Relaxed point defects in NiZnGeO4 (Pnma)

Each is one defect in a periodic cell, named by the atoms that it adds and removes. Nearby atoms may have rearranged, and its site needn't be the most stable one. Unless it was free, the lattice is the bulk crystal's, which may come from another functional.

One O vacancy (Ge16Ni16O63Zn16, net moment 32 μB), relaxed in r2SCAN+U:
111
Lattice="0 -6.0368 -9.8094 0 0 -19.6188 10.2953 12.0735 9.8094" pbc="T T T"
O 0.585 -4.528 -25.807
Zn 2.868 -1.504 -24.594
O 1.678 -2.892 -23.224
Ge 0.983 -1.496 -22.383
Ni 5.137 0.024 -22.01
O 0.637 -4.528 -20.932
O 3.509 0.163 -20.716
O 5.78 1.509 -20.721
O 0.958 -1.504 -20.642
Zn 2.895 -1.47 -19.731
Ge 4.229 1.509 -19.677
Ni 0.013 -3.016 -19.609
Ni 10.294 6.041 -19.603
O 6.832 3.146 -18.451
O 1.689 -2.892 -18.315
O 1.679 -0.095 -18.291
Ge 0.988 -1.507 -17.479
Zn 2.193 1.509 -17.187
Ni 5.163 3.015 -17.201
Zn 8.023 4.521 -17.078
O 6.08 4.516 -16.125
O 0.634 -4.528 -16.03
O 8.599 6.148 -15.995
O 3.47 0.14 -15.945
O 5.768 1.509 -15.918
O 3.47 2.878 -15.945
O 0.96 -1.507 -15.737
Ge 4.18 1.509 -15.073
Zn 2.868 -1.515 -14.785
Ni 0.015 -3.027 -14.699
Ni 10.28 6.028 -14.696
Ge 6.105 4.532 -14.382
O 9.335 7.546 -13.665
O 6.804 3.124 -13.575
O 4.506 4.523 -13.578
O 6.822 5.907 -13.542
O 1.684 -2.918 -13.385
O 1.678 -0.126 -13.414
O 4.194 1.509 -13.337
Ge 0.983 -1.522 -12.573
Ni 5.143 0.002 -12.267
Zn 2.275 1.509 -12.343
Ni 5.143 3.016 -12.267
Zn 8.02 4.531 -12.182
Ge 9.33 7.546 -11.926
O 6.102 4.518 -11.22
O 0.621 -4.528 -11.098
O 8.634 6.151 -11.098
O 8.634 8.941 -11.098
O 3.475 0.119 -10.967
O 3.475 2.899 -10.967
O 5.771 1.509 -10.948
O 0.958 -1.514 -10.832
Ge 4.173 1.509 -10.13
Zn 2.895 -1.548 -9.922
Ni 0.013 -0.003 -9.8
Zn 7.419 7.546 -9.755
Ge 6.128 4.519 -9.485
O 9.348 7.546 -8.771
O 4.529 4.537 -8.664
O 6.822 3.13 -8.647
O 6.832 5.909 -8.641
O 1.679 -2.924 -8.482
O 1.689 -0.126 -8.505
O 9.681 10.568 -8.475
O 4.2 1.509 -8.391
Ge 0.988 -1.511 -7.669
Zn 2.283 1.509 -7.43
Ni 5.163 6.041 -7.392
Ni 5.146 0.001 -7.346
Ni 5.146 3.017 -7.346
Zn 8.023 4.534 -7.269
Ge 9.331 7.546 -7.032
O 6.08 4.54 -6.315
O 8.625 6.16 -6.194
O 8.625 8.932 -6.194
O 3.474 0.12 -6.051
O 3.474 2.898 -6.051
O 5.77 1.509 -6.024
O 0.96 -1.511 -5.928
Ge 4.169 1.509 -5.205
Ni 0.015 0.008 -4.889
Zn 7.432 7.546 -4.835
Ge 6.105 4.523 -4.573
O 9.348 7.546 -3.861
O 4.506 4.532 -3.768
O 6.804 5.932 -3.765
O 6.822 3.149 -3.732
O 1.684 -0.1 -3.576
O 9.675 10.556 -3.574
O 4.21 1.509 -3.472
Zn 2.35 1.509 -2.398
Ni 5.137 2.994 -2.391
Zn 8.02 4.524 -2.372
Ge 9.331 7.546 -2.122
O 6.102 4.537 -1.411
O 8.62 6.156 -1.293
O 8.62 8.936 -1.293
O 3.509 2.855 -1.098
Ni 10.294 9.051 0.016
Zn 7.423 7.546 0.07
Ge 6.128 4.536 0.325
O 4.529 4.518 1.145
O 9.337 7.546 1.056
O 6.822 5.925 1.162
O 9.681 10.561 1.334
Ge 9.284 7.546 2.794
O 8.599 8.944 3.624
Ni 10.28 9.063 4.923
Zn 7.403 7.546 5.016
O 9.675 10.572 6.236
